Relaxed structures from a DFT study of Mg at the coincidence interface of Mo(110) with Ti-terminated TiN(111)

They can include metastable forms and reference structures, such as a clean host or a free molecule. Learned potentials proposed many of the starting structures, and made any amorphous part.

A periodic cell (MgMo83N39Ti52), relaxed in r2SCAN with the first 40 atoms held:
175
Lattice="7.2762 2.5725 0 -1.819 12.8626 0 1.4082 1.3979 23.1221" pbc="T T T"
N 3.259 3.461 18.85
N 6.189 3.461 18.849
N 0.016 13.747 18.849
N 1.681 6.017 18.855
N 4.643 6.024 18.851
N 7.595 6.029 18.851
N 3.031 8.578 18.867
N 5.992 8.583 18.862
N 7.358 11.148 18.868
N 1.496 11.155 18.86
N 4.421 11.15 18.865
N 2.935 13.741 18.851
N 5.852 13.734 18.855
Ti 1.846 2.611 20.042
Ti 4.768 2.605 20.049
Ti 3.209 5.189 20.025
Ti 6.176 5.189 20.032
Ti 1.546 7.737 20.031
Ti 4.521 7.745 20.024
Ti 7.502 7.755 20.022
Ti 2.92 10.304 20.05
Ti 5.861 10.306 20.041
Ti -0.001 10.304 20.053
Ti 1.472 12.885 20.053
Ti 4.369 12.88 20.054
Ti 5.852 15.462 20.052
Mo 3.229 3.897 22.427
Mo 5.931 3.897 22.409
Mo 2.426 6.517 22.389
Mo 5.132 6.501 22.402
Mo 7.82 6.482 22.423
Mo 1.534 9.121 22.399
Mo 4.26 9.118 22.399
Mo 6.982 9.105 22.392
Mo 0.562 11.66 22.371
Mo 3.323 11.675 22.378
Mo 6.073 11.687 22.39
Mo -0.437 14.193 22.389
Mo 2.311 14.204 22.375
Mo 5.072 14.217 22.37
Mo 0.951 1.239 1.499
Mo 0.052 3.821 1.524
Mo 2.772 3.819 1.518
Mo 5.497 3.818 1.502
Mo 1.891 6.391 1.505
Mo 4.61 6.393 1.522
Mo 0.978 8.971 1.472
Mo 3.711 8.966 1.474
Mo 6.44 8.969 1.497
Mo 0.047 11.54 1.47
Mo 2.781 11.545 1.472
Mo 5.517 11.546 1.47
Mo 1.861 14.109 1.478
Mo 4.589 14.11 1.474
Mo 1.87 2.53 3.727
Mo 4.598 2.527 3.725
Mo 0.962 5.106 3.727
Mo 3.693 5.104 3.724
Mo 6.419 5.102 3.73
Mo 0.06 7.677 3.704
Mo 2.777 7.686 3.721
Mo 5.509 7.681 3.723
Mo 1.881 10.249 3.695
Mo -0.856 10.252 3.69
Mo 4.603 10.254 3.709
Mo 0.957 12.822 3.71
Mo 3.683 12.826 3.698
Mo 5.495 15.398 3.707
Mo 1.875 6.388 5.943
Mo 3.689 8.955 5.931
Mo 6.415 8.959 5.944
Mo 2.775 11.54 5.927
Mo 5.488 11.518 5.889
Mo 0.068 11.561 5.891
Mo 1.874 14.118 5.945
Mo 0.964 1.25 5.957
Mo 0.045 3.819 5.965
Mo 2.775 3.821 5.967
Mo 5.5 3.822 5.955
Mo 4.593 6.389 5.96
Mo 0.942 8.975 5.959
Mo 4.616 14.1 5.971
Mo 0.046 7.63 8.149
Mo 1.922 10.24 8.128
Mo 4.595 10.27 8.138
Mo 1.881 2.531 8.197
Mo 4.597 2.529 8.196
Mo 0.939 5.099 8.186
Mo 3.677 5.099 8.195
Mo 6.413 5.098 8.196
Mo 2.756 7.678 8.166
Mo 5.472 7.675 8.182
Mg -0.851 10.255 8.16
Mo 0.953 12.803 8.173
Mo 3.651 12.833 8.161
Mo 5.497 15.45 8.177
Mo 1.013 1.268 10.413
Mo 2.761 3.813 10.41
Mo 5.526 3.825 10.42
Mo 1.791 6.348 10.39
Mo 4.526 6.355 10.39
Mo 7.276 6.367 10.401
Mo 3.618 8.931 10.405
Mo 6.336 8.921 10.388
Mo 0.873 8.973 10.355
Mo 5.417 11.515 10.415
Mo 0.143 11.6 10.394
Mo 2.786 11.568 10.371
Mo 4.7 14.13 10.359
Mo 1.948 14.153 10.411
Ti 1.812 2.599 12.731
Ti 4.71 2.592 12.728
Ti 0.351 5.177 12.734
Ti 3.277 5.177 12.732
Ti 6.186 5.174 12.729
Ti 1.717 7.746 12.743
Ti 4.681 7.747 12.744
Ti 0.052 10.302 12.749
Ti 1.431 12.879 12.744
Ti 4.367 12.866 12.744
Ti 5.788 15.453 12.733
Ti 3.044 10.299 12.758
Ti 6.021 10.306 12.768
N 3.26 1.739 13.935
N 1.779 4.327 13.92
N 4.7 4.322 13.925
N 7.619 4.314 13.93
N 0.238 6.901 13.914
N 3.183 6.906 13.91
N 6.127 6.903 13.917
N 1.583 9.465 13.919
N 4.551 9.467 13.921
N 0.014 12.022 13.933
N 2.954 12.023 13.931
N 5.902 12.03 13.93
N 4.364 14.594 13.931
Ti 3.227 3.462 15.129
Ti 6.151 3.457 15.127
Ti 1.705 6.045 15.133
Ti 4.642 6.044 15.132
Ti 7.575 6.038 15.129
Ti 0.146 8.607 15.138
Ti 3.092 8.612 15.135
Ti 6.043 8.615 15.137
Ti 1.52 11.169 15.131
Ti 4.471 11.174 15.139
Ti -0.016 13.743 15.13
Ti 2.917 13.741 15.127
Ti 5.853 13.74 15.131
N 1.794 2.598 16.386
N 4.723 2.597 16.389
N 3.201 5.17 16.383
N 6.138 5.171 16.383
N 1.635 7.741 16.39
N 4.584 7.741 16.386
N 7.534 7.741 16.385
N 0.07 10.312 16.398
N 3.013 10.312 16.397
N 5.961 10.313 16.396
N 1.48 12.884 16.395
N 4.41 12.884 16.398
N 5.829 15.459 16.393
Ti 1.749 4.311 17.648
Ti 3.124 6.874 17.642
Ti 6.076 6.879 17.644
Ti 1.564 9.438 17.647
Ti 4.504 9.437 17.646
Ti 7.45 9.441 17.644
Ti 4.695 4.313 17.652
Ti 7.633 4.314 17.655
Ti 0.05 12.02 17.654
Ti 2.976 12.016 17.651
Ti 5.906 12.012 17.651
Ti 1.471 14.603 17.656
Ti 4.399 14.598 17.654

A periodic cell (MgMo83N39Ti52), relaxed in r2SCAN with the first 40 atoms held:
175
Lattice="7.2762 2.5725 0 -1.819 12.8626 0 1.4082 1.3979 23.1221" pbc="T T T"
N 3.259 3.461 18.85
N 6.189 3.461 18.849
N 0.016 13.747 18.849
N 1.681 6.017 18.855
N 4.643 6.024 18.851
N 7.595 6.029 18.851
N 3.031 8.578 18.867
N 5.992 8.583 18.862
N 7.358 11.148 18.868
N 1.496 11.155 18.86
N 4.421 11.15 18.865
N 2.935 13.741 18.851
N 5.852 13.734 18.855
Ti 1.846 2.611 20.042
Ti 4.768 2.605 20.049
Ti 3.209 5.189 20.025
Ti 6.176 5.189 20.032
Ti 1.546 7.737 20.031
Ti 4.521 7.745 20.024
Ti 7.502 7.755 20.022
Ti 2.92 10.304 20.05
Ti 5.861 10.306 20.041
Ti -0.001 10.304 20.053
Ti 1.472 12.885 20.053
Ti 4.369 12.88 20.054
Ti 5.852 15.462 20.052
Mo 3.229 3.897 22.427
Mo 5.931 3.897 22.409
Mo 2.426 6.517 22.389
Mo 5.132 6.501 22.402
Mo 7.82 6.482 22.423
Mo 1.534 9.121 22.399
Mo 4.26 9.118 22.399
Mo 6.982 9.105 22.392
Mo 0.562 11.66 22.371
Mo 3.323 11.675 22.378
Mo 6.073 11.687 22.39
Mo -0.437 14.193 22.389
Mo 2.311 14.204 22.375
Mo 5.072 14.217 22.37
Mo 0.946 1.243 1.494
Mo 0.05 3.822 1.521
Mo 2.77 3.817 1.521
Mo 5.493 3.82 1.499
Mo 1.889 6.393 1.508
Mo 4.609 6.393 1.522
Mo 0.973 8.974 1.476
Mo 3.708 8.968 1.478
Mo 6.438 8.966 1.494
Mo 0.045 11.541 1.469
Mo 2.781 11.543 1.464
Mo 5.516 11.543 1.461
Mo 1.858 14.104 1.486
Mo 4.589 14.109 1.479
Mo 1.859 2.533 3.72
Mo 4.592 2.531 3.722
Mo 0.955 5.105 3.728
Mo 3.686 5.103 3.731
Mo 6.418 5.099 3.733
Mo 0.051 7.681 3.71
Mo 2.776 7.681 3.716
Mo 5.504 7.679 3.717
Mo 1.877 10.25 3.694
Mo -0.86 10.253 3.703
Mo 4.597 10.257 3.709
Mo 0.954 12.824 3.695
Mo 3.691 12.822 3.694
Mo 5.493 15.399 3.709
Mo 0.95 8.962 5.933
Mo 3.69 8.96 5.93
Mo 6.41 8.962 5.949
Mo 0.028 11.518 5.894
Mo 5.499 11.53 5.924
Mo 1.886 14.133 5.901
Mo 4.594 14.111 5.936
Mo 0.971 1.238 5.98
Mo 0.032 3.822 5.953
Mo 2.773 3.824 5.962
Mo 5.5 3.827 5.957
Mo 1.86 6.391 5.955
Mo 4.588 6.394 5.96
Mo 2.756 11.549 5.951
Mo 1.879 10.21 8.133
Mo -0.847 10.274 8.146
Mo 4.581 10.254 8.14
Mo 3.743 12.819 8.147
Mo 4.58 2.513 8.191
Mo 1.838 2.579 8.191
Mo 0.935 5.099 8.187
Mo 3.678 5.099 8.193
Mo 6.397 5.097 8.202
Mo 0.01 7.681 8.154
Mo 2.741 7.678 8.165
Mo 5.475 7.677 8.181
Mg 0.966 12.836 8.163
Mo 5.459 15.405 8.185
Mo 2.747 11.585 10.317
Mo 1.026 1.249 10.387
Mo 2.752 3.811 10.412
Mo 5.518 3.835 10.423
Mo 1.783 6.349 10.382
Mo 4.521 6.359 10.391
Mo 7.267 6.37 10.412
Mo 3.604 8.932 10.397
Mo 6.331 8.928 10.384
Mo 0.874 8.954 10.398
Mo 0.047 11.533 10.399
Mo 5.449 11.528 10.396
Mo 4.659 14.148 10.384
Mo 1.953 14.153 10.426
Ti 1.807 2.599 12.731
Ti 4.709 2.598 12.734
Ti 0.35 5.176 12.736
Ti 3.278 5.177 12.729
Ti 6.187 5.174 12.729
Ti 4.682 7.748 12.744
Ti 3.038 10.3 12.741
Ti 1.43 12.882 12.738
Ti 4.374 12.867 12.745
Ti 5.788 15.451 12.732
Ti 1.719 7.743 12.753
Ti 0.06 10.287 12.773
Ti 6.019 10.306 12.764
N 3.26 1.738 13.931
N 1.78 4.325 13.921
N 4.699 4.324 13.928
N 7.619 4.314 13.928
N 0.238 6.901 13.916
N 3.188 6.905 13.914
N 6.126 6.904 13.917
N 1.592 9.462 13.927
N 4.548 9.469 13.919
N 0.016 12.02 13.93
N 2.953 12.024 13.923
N 5.901 12.027 13.935
N 4.366 14.592 13.931
Ti 3.227 3.461 15.131
Ti 6.155 3.457 15.127
Ti 1.707 6.042 15.133
Ti 4.644 6.043 15.132
Ti 7.574 6.037 15.13
Ti 0.146 8.605 15.142
Ti 3.094 8.614 15.135
Ti 6.043 8.616 15.138
Ti 1.523 11.171 15.133
Ti 4.469 11.174 15.136
Ti -0.014 13.741 15.127
Ti 2.918 13.741 15.126
Ti 5.855 13.742 15.134
N 1.795 2.598 16.386
N 4.723 2.596 16.39
N 3.201 5.169 16.384
N 6.139 5.17 16.384
N 1.636 7.74 16.392
N 4.585 7.742 16.387
N 7.534 7.741 16.384
N 0.072 10.312 16.4
N 3.013 10.312 16.397
N 5.96 10.312 16.396
N 1.481 12.884 16.395
N 4.411 12.883 16.397
N 5.83 15.458 16.393
Ti 1.749 4.312 17.649
Ti 3.124 6.874 17.643
Ti 6.076 6.879 17.644
Ti 1.565 9.438 17.649
Ti 4.504 9.437 17.646
Ti 7.45 9.441 17.644
Ti 4.694 4.313 17.652
Ti 7.633 4.314 17.654
Ti 0.049 12.021 17.654
Ti 2.976 12.016 17.651
Ti 5.906 12.012 17.65
Ti 1.471 14.602 17.656
Ti 4.399 14.598 17.654

A periodic cell (MgMo83N39Ti52), relaxed in r2SCAN with the first 40 atoms held:
175
Lattice="7.2762 2.5725 0 -1.819 12.8626 0 1.4082 1.3979 23.1221" pbc="T T T"
N 3.259 3.461 18.85
N 6.189 3.461 18.849
N 0.016 13.747 18.849
N 1.681 6.017 18.855
N 4.643 6.024 18.851
N 7.595 6.029 18.851
N 3.031 8.578 18.867
N 5.992 8.583 18.862
N 7.358 11.148 18.868
N 1.496 11.155 18.86
N 4.421 11.15 18.865
N 2.935 13.741 18.851
N 5.852 13.734 18.855
Ti 1.846 2.611 20.042
Ti 4.768 2.605 20.049
Ti 3.209 5.189 20.025
Ti 6.176 5.189 20.032
Ti 1.546 7.737 20.031
Ti 4.521 7.745 20.024
Ti 7.502 7.755 20.022
Ti 2.92 10.304 20.05
Ti 5.861 10.306 20.041
Ti -0.001 10.304 20.053
Ti 1.472 12.885 20.053
Ti 4.369 12.88 20.054
Ti 5.852 15.462 20.052
Mo 3.229 3.897 22.427
Mo 5.931 3.897 22.409
Mo 2.426 6.517 22.389
Mo 5.132 6.501 22.402
Mo 7.82 6.482 22.423
Mo 1.534 9.121 22.399
Mo 4.26 9.118 22.399
Mo 6.982 9.105 22.392
Mo 0.562 11.66 22.371
Mo 3.323 11.675 22.378
Mo 6.073 11.687 22.39
Mo -0.437 14.193 22.389
Mo 2.311 14.204 22.375
Mo 5.072 14.217 22.37
Mo 0.951 1.244 1.493
Mo 0.052 3.822 1.525
Mo 2.77 3.823 1.513
Mo 5.496 3.818 1.506
Mo 1.89 6.397 1.511
Mo 4.609 6.397 1.517
Mo 0.975 8.975 1.471
Mo 3.71 8.973 1.481
Mo 6.442 8.969 1.489
Mo 0.047 11.543 1.468
Mo 2.78 11.549 1.462
Mo 5.515 11.549 1.469
Mo 1.861 14.107 1.484
Mo 4.594 14.111 1.47
Mo 1.872 2.534 3.727
Mo 4.597 2.54 3.711
Mo 0.96 5.113 3.722
Mo 3.692 5.11 3.727
Mo 6.421 5.112 3.721
Mo 0.049 7.688 3.711
Mo 2.777 7.686 3.711
Mo 5.505 7.686 3.72
Mo -0.856 10.258 3.699
Mo 1.875 10.256 3.699
Mo 4.603 10.255 3.696
Mo 0.957 12.829 3.706
Mo 3.688 12.829 3.706
Mo 5.503 15.402 3.712
Mo 0.954 1.26 5.947
Mo 1.867 6.401 5.948
Mo 4.593 6.4 5.947
Mo 0.964 8.974 5.931
Mo 3.684 8.979 5.947
Mo 6.417 8.974 5.942
Mo 0.051 11.548 5.93
Mo 2.782 11.542 5.925
Mo 5.503 11.551 5.933
Mo 1.871 14.118 5.95
Mo 4.595 14.122 5.94
Mo 0.043 3.827 5.955
Mo 2.775 3.827 5.959
Mo 5.509 3.819 5.968
Mo 0.03 7.683 8.147
Mo -0.866 10.24 8.119
Mo 4.586 10.248 8.132
Mo 0.999 12.873 8.118
Mo 1.871 2.549 8.187
Mo 4.605 2.556 8.185
Mo 0.941 5.11 8.181
Mo 3.674 5.113 8.186
Mo 6.403 5.117 8.179
Mo 2.759 7.683 8.153
Mo 5.482 7.683 8.173
Mo 1.846 10.278 8.175
Mo 3.7 12.833 8.163
Mo 5.542 15.398 8.202
Mo 0.965 1.325 10.386
Mo 2.762 3.82 10.406
Mo 5.506 3.829 10.409
Mo 1.795 6.355 10.383
Mo 4.528 6.365 10.388
Mo 7.272 6.378 10.394
Mo 0.938 8.902 10.398
Mo 6.338 8.935 10.386
Mo 3.637 8.952 10.394
Mg 0.102 11.604 10.385
Mo 2.875 11.573 10.359
Mo 5.515 11.584 10.374
Mo 1.919 14.119 10.398
Mo 4.616 14.174 10.372
Ti 1.807 2.593 12.721
Ti 4.705 2.601 12.731
Ti 0.349 5.173 12.733
Ti 3.274 5.174 12.729
Ti 6.179 5.176 12.727
Ti 4.678 7.745 12.745
Ti 4.378 12.868 12.749
Ti 5.772 15.466 12.719
Ti 1.716 7.733 12.761
Ti 0.067 10.253 12.78
Ti 3.029 10.296 12.761
Ti 6.012 10.296 12.758
Ti 1.462 12.89 12.768
N 3.266 1.736 13.933
N 1.778 4.322 13.919
N 4.698 4.319 13.928
N 7.617 4.314 13.924
N 0.231 6.895 13.918
N 3.186 6.9 13.917
N 6.126 6.9 13.916
N 1.584 9.454 13.935
N 4.544 9.464 13.925
N 0.012 12.02 13.892
N 2.962 12.023 13.941
N 5.905 12.022 13.935
N 4.365 14.595 13.932
Ti 3.225 3.455 15.129
Ti 6.155 3.457 15.126
Ti 1.705 6.038 15.135
Ti 4.643 6.039 15.133
Ti 7.575 6.034 15.13
Ti 0.142 8.598 15.144
Ti 3.092 8.609 15.142
Ti 6.04 8.611 15.137
Ti 1.518 11.171 15.131
Ti 4.471 11.173 15.137
Ti -0.015 13.733 15.117
Ti 2.924 13.74 15.136
Ti 5.867 13.747 15.122
N 1.794 2.596 16.386
N 4.723 2.597 16.39
N 3.2 5.167 16.383
N 6.139 5.169 16.384
N 1.635 7.737 16.394
N 4.584 7.738 16.388
N 7.533 7.738 16.385
N 0.07 10.311 16.398
N 3.012 10.312 16.398
N 5.959 10.31 16.398
N 1.48 12.884 16.394
N 4.414 12.884 16.397
N 5.829 15.457 16.392
Ti 3.124 6.872 17.645
Ti 6.077 6.878 17.645
Ti 1.564 9.437 17.649
Ti 4.505 9.436 17.648
Ti 7.45 9.439 17.645
Ti 1.749 4.311 17.65
Ti 4.694 4.313 17.651
Ti 7.634 4.313 17.653
Ti 0.049 12.021 17.653
Ti 2.974 12.014 17.653
Ti 5.905 12.013 17.651
Ti 1.47 14.602 17.656
Ti 4.399 14.598 17.654

A slab (MgMo84N39Ti52, net moment 6.7 μB), relaxed in r2SCAN with the first 40 atoms held:
176
Lattice="7.2762 2.5725 0 -1.819 12.8626 0 0 0 33.65" pbc="T T F"
N 1.835 0.884 12.577
N 0.319 3.456 12.578
N 3.259 3.461 12.578
N 6.189 3.461 12.577
N 1.681 6.017 12.583
N 4.643 6.024 12.578
N 0.082 8.575 12.595
N 3.031 8.578 12.595
N 5.992 8.583 12.59
N -1.424 11.161 12.583
N 1.496 11.155 12.588
N 4.421 11.15 12.592
N 2.935 13.741 12.579
Ti 1.846 2.611 13.77
Ti 4.768 2.605 13.777
Ti 0.226 5.182 13.75
Ti 3.209 5.189 13.752
Ti 6.176 5.189 13.76
Ti 1.546 7.737 13.759
Ti 4.521 7.745 13.751
Ti -0.001 10.304 13.781
Ti 2.92 10.304 13.777
Ti 5.861 10.306 13.769
Ti -1.424 12.889 13.78
Ti 1.472 12.885 13.781
Ti 4.369 12.88 13.781
Mo 1.382 1.33 16.116
Mo 5.931 3.897 16.137
Mo -0.294 6.532 16.12
Mo 2.426 6.517 16.117
Mo 5.132 6.501 16.129
Mo -1.203 9.114 16.118
Mo 1.534 9.121 16.127
Mo 4.26 9.118 16.127
Mo 0.562 11.66 16.099
Mo 3.323 11.675 16.106
Mo 2.311 14.204 16.103
Mo 5.072 14.217 16.098
Mo 0.544 3.909 16.151
Mo 3.229 3.897 16.155
Mg 1.836 6.118 4.223
Ti 1.799 2.621 6.485
Ti 4.73 2.602 6.494
Ti 0.256 5.183 6.518
Ti 3.196 5.178 6.54
Ti 6.13 5.177 6.486
Ti 4.569 7.74 6.478
Ti 1.649 7.755 6.541
Ti 0.105 10.322 6.496
Ti 3.04 10.323 6.49
Ti 6.004 10.314 6.484
Ti -1.425 12.89 6.494
Ti 1.507 12.894 6.497
Ti 4.442 12.897 6.493
N 0.343 1.747 7.624
N 3.275 1.745 7.63
N 1.739 4.316 7.644
N 4.689 4.314 7.638
N 0.193 6.888 7.648
N 6.071 6.891 7.626
N 1.591 9.468 7.642
N 4.534 9.459 7.62
N 0.056 12.031 7.636
N 2.992 12.03 7.634
N 5.927 12.027 7.63
N 4.394 14.608 7.634
N 3.14 6.892 7.652
Ti 0.288 3.457 8.849
Ti 6.165 3.458 8.849
Ti 4.474 11.169 8.848
Ti 1.824 0.885 8.85
Ti 3.229 3.455 8.857
Ti 1.681 6.029 8.876
Ti 4.63 6.032 8.855
Ti 0.132 8.601 8.861
Ti 3.079 8.602 8.859
Ti 6.013 8.601 8.85
Ti -1.401 11.17 8.852
Ti 1.537 11.169 8.855
Ti 2.941 13.745 8.852
N 1.788 2.599 10.112
N 4.725 2.598 10.114
N 0.238 5.166 10.117
N 3.188 5.167 10.118
N 6.129 5.168 10.113
N 1.625 7.741 10.123
N 4.57 7.739 10.116
N 0.079 10.313 10.121
N 3.018 10.313 10.12
N 5.956 10.309 10.118
N -1.44 12.888 10.114
N 1.49 12.889 10.117
N 4.422 12.884 10.117
Ti 0.355 1.742 11.383
Ti 3.289 1.741 11.385
Ti 1.745 4.309 11.382
Ti 4.69 4.313 11.383
Ti 0.168 6.869 11.378
Ti 3.118 6.874 11.377
Ti 6.071 6.879 11.374
Ti 1.562 9.44 11.38
Ti 4.5 9.44 11.376
Ti 0.05 12.024 11.382
Ti 2.977 12.02 11.38
Ti 5.904 12.015 11.379
Ti 4.4 14.6 11.383
Mo 2.362 2.641 18.341
Mo 5.092 2.641 18.331
Mo 0.579 7.797 18.343
Mo -0.346 10.374 18.319
Mo 2.39 10.373 18.323
Mo 5.124 10.371 18.331
Mo -1.272 12.935 18.322
Mo 1.461 12.94 18.316
Mo 4.195 12.944 18.316
Mo -0.368 2.645 18.351
Mo 1.465 5.224 18.371
Mo 4.184 5.221 18.363
Mo 3.304 7.796 18.357
Mo 6.023 7.797 18.369
Mo 1.462 1.359 20.56
Mo 0.561 3.931 20.572
Mo 3.287 3.93 20.569
Mo 6.012 3.93 20.565
Mo -0.352 6.513 20.569
Mo 2.378 6.51 20.572
Mo 5.108 6.507 20.573
Mo -1.256 9.083 20.556
Mo 1.471 9.085 20.56
Mo 4.197 9.086 20.565
Mo 0.56 11.652 20.552
Mo 3.291 11.654 20.553
Mo 2.373 14.223 20.556
Mo 5.105 14.224 20.553
Mo -0.35 2.649 22.801
Mo 2.379 2.648 22.799
Mo 5.108 2.648 22.796
Mo 1.469 5.223 22.801
Mo 4.198 5.223 22.802
Mo 0.559 7.796 22.798
Mo 3.288 7.796 22.799
Mo 6.017 7.796 22.8
Mo -0.351 10.367 22.791
Mo 2.377 10.368 22.793
Mo 5.106 10.368 22.795
Mo -1.259 12.938 22.794
Mo 1.468 12.938 22.792
Mo 4.196 12.939 22.791
Mo 1.47 1.361 25.035
Mo 0.56 3.934 25.04
Mo 3.29 3.934 25.039
Mo 6.018 3.933 25.037
Mo -0.352 6.51 25.04
Mo 2.377 6.509 25.041
Mo 5.107 6.508 25.041
Mo -1.262 9.083 25.035
Mo 1.466 9.084 25.036
Mo 4.195 9.083 25.038
Mo 0.559 11.654 25.032
Mo 3.287 11.655 25.033
Mo 2.379 14.224 25.034
Mo 5.107 14.226 25.032
Mo -0.346 2.65 27.162
Mo 2.382 2.649 27.163
Mo 5.11 2.649 27.162
Mo 1.47 5.223 27.163
Mo 4.2 5.223 27.163
Mo 0.556 7.796 27.162
Mo 3.286 7.796 27.162
Mo 6.016 7.796 27.162
Mo -0.353 10.368 27.161
Mo 2.375 10.368 27.161
Mo 5.103 10.368 27.162
Mo -1.258 12.939 27.161
Mo 1.469 12.939 27.161
Mo 4.196 12.939 27.16

A slab (MgMo84N39Ti52, net moment 6.7 μB), relaxed in r2SCAN with the first 40 atoms held:
176
Lattice="7.2762 2.5725 0 -1.819 12.8626 0 0 0 33.65" pbc="T T F"
N 1.835 0.884 12.577
N 0.319 3.456 12.578
N 3.259 3.461 12.578
N 6.189 3.461 12.577
N 1.681 6.017 12.583
N 4.643 6.024 12.578
N 0.082 8.575 12.595
N 3.031 8.578 12.595
N 5.992 8.583 12.59
N -1.424 11.161 12.583
N 1.496 11.155 12.588
N 4.421 11.15 12.592
N 2.935 13.741 12.579
Ti 1.846 2.611 13.77
Ti 4.768 2.605 13.777
Ti 0.226 5.182 13.75
Ti 3.209 5.189 13.752
Ti 6.176 5.189 13.76
Ti 1.546 7.737 13.759
Ti 4.521 7.745 13.751
Ti -0.001 10.304 13.781
Ti 2.92 10.304 13.777
Ti 5.861 10.306 13.769
Ti -1.424 12.889 13.78
Ti 1.472 12.885 13.781
Ti 4.369 12.88 13.781
Mo 1.382 1.33 16.116
Mo 5.931 3.897 16.137
Mo -0.294 6.532 16.12
Mo 2.426 6.517 16.117
Mo 5.132 6.501 16.129
Mo -1.203 9.114 16.118
Mo 1.534 9.121 16.127
Mo 4.26 9.118 16.127
Mo 0.562 11.66 16.099
Mo 3.323 11.675 16.106
Mo 2.311 14.204 16.103
Mo 5.072 14.217 16.098
Mo 0.544 3.909 16.151
Mo 3.229 3.897 16.155
Mg 4.436 4.19 4.212
Ti 1.81 2.617 6.479
Ti 4.739 2.61 6.549
Ti 0.259 5.183 6.485
Ti 6.117 5.168 6.513
Ti 1.644 7.749 6.494
Ti 4.583 7.741 6.484
Ti 0.107 10.317 6.492
Ti 3.04 10.325 6.496
Ti 5.979 10.328 6.494
Ti -1.44 12.896 6.485
Ti 1.517 12.891 6.491
Ti 4.441 12.891 6.496
Ti 3.202 5.183 6.553
N 0.35 1.748 7.621
N 3.273 1.74 7.634
N 1.735 4.317 7.634
N 0.193 6.888 7.631
N 3.135 6.9 7.639
N 6.08 6.895 7.624
N 1.591 9.457 7.636
N 4.53 9.456 7.628
N 0.053 12.035 7.627
N 2.991 12.03 7.639
N 5.927 12.033 7.636
N 4.403 14.6 7.642
N 4.685 4.32 7.668
Ti 1.824 0.886 8.843
Ti 0.294 3.46 8.846
Ti 6.016 8.598 8.845
Ti 3.226 3.457 8.868
Ti 6.17 3.459 8.864
Ti 1.677 6.033 8.856
Ti 4.627 6.035 8.864
Ti 0.136 8.597 8.853
Ti 3.077 8.598 8.852
Ti -1.401 11.172 8.852
Ti 1.533 11.17 8.852
Ti 4.473 11.169 8.854
Ti 2.941 13.74 8.86
N 1.785 2.597 10.114
N 4.725 2.599 10.121
N 0.24 5.168 10.111
N 3.186 5.171 10.119
N 6.129 5.172 10.117
N 1.624 7.74 10.117
N 4.571 7.744 10.116
N 0.08 10.31 10.12
N 3.016 10.311 10.12
N 5.957 10.31 10.118
N -1.437 12.886 10.117
N 1.489 12.886 10.117
N 4.423 12.884 10.12
Ti 0.355 1.742 11.383
Ti 3.289 1.741 11.385
Ti 1.744 4.31 11.38
Ti 4.691 4.313 11.387
Ti 0.167 6.868 11.375
Ti 3.117 6.874 11.376
Ti 6.071 6.878 11.374
Ti 1.562 9.44 11.379
Ti 4.5 9.439 11.377
Ti 0.051 12.024 11.38
Ti 2.977 12.02 11.38
Ti 5.905 12.016 11.38
Ti 4.399 14.6 11.385
Mo 2.362 2.641 18.341
Mo 5.093 2.641 18.331
Mo 0.579 7.797 18.343
Mo -0.346 10.374 18.319
Mo 2.39 10.373 18.323
Mo 5.124 10.371 18.331
Mo -1.272 12.935 18.322
Mo 1.461 12.94 18.317
Mo 4.195 12.944 18.316
Mo -0.368 2.645 18.351
Mo 1.465 5.224 18.371
Mo 4.184 5.221 18.363
Mo 3.304 7.796 18.357
Mo 6.023 7.797 18.369
Mo 1.462 1.359 20.56
Mo 0.561 3.931 20.572
Mo 3.287 3.93 20.569
Mo 6.012 3.93 20.565
Mo -0.352 6.513 20.569
Mo 2.378 6.51 20.572
Mo 5.108 6.507 20.573
Mo -1.256 9.083 20.556
Mo 1.471 9.085 20.56
Mo 4.197 9.086 20.565
Mo 0.56 11.652 20.552
Mo 3.291 11.654 20.553
Mo 2.373 14.223 20.556
Mo 5.105 14.224 20.553
Mo -0.35 2.649 22.801
Mo 2.379 2.648 22.799
Mo 5.108 2.648 22.796
Mo 1.469 5.223 22.801
Mo 4.198 5.223 22.802
Mo 0.559 7.796 22.798
Mo 3.288 7.796 22.799
Mo 6.017 7.796 22.8
Mo -0.351 10.367 22.791
Mo 2.378 10.368 22.793
Mo 5.106 10.368 22.796
Mo -1.259 12.938 22.794
Mo 1.469 12.938 22.792
Mo 4.197 12.939 22.791
Mo 1.47 1.361 25.035
Mo 0.56 3.934 25.041
Mo 3.29 3.934 25.039
Mo 6.018 3.933 25.037
Mo -0.352 6.51 25.04
Mo 2.377 6.509 25.041
Mo 5.107 6.508 25.041
Mo -1.261 9.083 25.034
Mo 1.467 9.084 25.036
Mo 4.195 9.083 25.038
Mo 0.559 11.654 25.032
Mo 3.287 11.655 25.033
Mo 2.379 14.225 25.034
Mo 5.107 14.226 25.032
Mo -0.346 2.65 27.163
Mo 2.382 2.649 27.163
Mo 5.11 2.649 27.162
Mo 1.47 5.223 27.163
Mo 4.2 5.223 27.163
Mo 0.556 7.796 27.162
Mo 3.286 7.796 27.162
Mo 6.016 7.796 27.162
Mo -0.353 10.368 27.161
Mo 2.375 10.368 27.161
Mo 5.103 10.369 27.161
Mo -1.258 12.939 27.161
Mo 1.469 12.939 27.16
Mo 4.196 12.939 27.161
